Relaxed structures: Ba2SrB2O6

In Ba2SrB2O6, every B atom was replaced by Al, P, Ga or In. Each began in the structure of Ba2SrB2O6, and the atoms and the lattice relaxed within its symmetry.

Ba2SrAl2O6 (C2/m), unstable to distortion according to a learned potential, relaxed in PBEsol:
{"group": "C2/m", "cell": {"a": 10.211, "b": 6.026, "c": 6.644, "beta": 116.77}, "sites": [["Al", "4i", 0.0526, 0.5, 0.7453], ["Ba", "4i", 0.2048, 0, 0.6664], ["O", "4i", 0.2374, 0.5, 0.893], ["O", "8j", 0.0533, 0.2647, 0.3146], ["Sr", "2a", 0, 0, 0]]}

Ba2SrP2O6 (C2/m), unstable to distortion according to a learned potential, relaxed in PBEsol:
{"group": "C2/m", "cell": {"a": 10.429, "b": 5.586, "c": 7.331, "beta": 126.95}, "sites": [["Ba", "4i", 0.2102, 0, 0.7109], ["O", "4i", 0.2099, 0.5, 0.8404], ["O", "8j", 0.0541, 0.2846, 0.2862], ["P", "4i", 0.0199, 0.5, 0.6564], ["Sr", "2a", 0, 0, 0]]}

Ba2SrGa2O6 (C2/m), unstable to distortion according to a learned potential, relaxed in PBEsol:
{"group": "C2/m", "cell": {"a": 10.346, "b": 6.094, "c": 6.69, "beta": 117.28}, "sites": [["Ba", "4i", 0.2063, 0, 0.6662], ["Ga", "4i", 0.052, 0.5, 0.7445], ["O", "4i", 0.2427, 0.5, 0.8978], ["O", "8j", 0.0597, 0.2588, 0.3174], ["Sr", "2a", 0, 0, 0]]}

Ba2SrIn2O6 (C2/m), unstable to distortion according to a learned potential, relaxed in PBEsol:
{"group": "C2/m", "cell": {"a": 10.753, "b": 6.416, "c": 6.613, "beta": 116.01}, "sites": [["Ba", "4i", 0.2088, 0, 0.6441], ["In", "4i", 0.0635, 0.5, 0.7587], ["O", "4i", 0.2365, 0, 0.0563], ["O", "8j", 0.0711, 0.2592, 0.3217], ["Sr", "2a", 0, 0, 0]]}

Ba2SrP2O6 (C2/m), held on the lattice of Ba2SrB2O6, relaxed in r2SCAN:
{"group": "C2/m", "cell": {"a": 9.827, "b": 5.492, "c": 6.897, "beta": 119.61}, "sites": [["Ba", "4i", 0.2196, 0, 0.7226], ["O", "4i", 0.2053, 0.5, 0.8174], ["O", "8j", 0.0611, 0.2517, 0.3405], ["P", "4i", 0.0211, 0.5, 0.6738], ["Sr", "2a", 0, 0, 0]]}

Ba2SrP2O6 (C2/m), held on the lattice of Ba2SrB2O6, relaxed in PBEsol:
{"group": "C2/m", "cell": {"a": 9.753, "b": 5.453, "c": 6.836, "beta": 119.64}, "sites": [["Ba", "4i", 0.2193, 0, 0.7224], ["O", "4i", 0.2083, 0.5, 0.821], ["O", "8j", 0.0631, 0.2478, 0.3417], ["P", "4i", 0.0211, 0.5, 0.6762], ["Sr", "2a", 0, 0, 0]]}
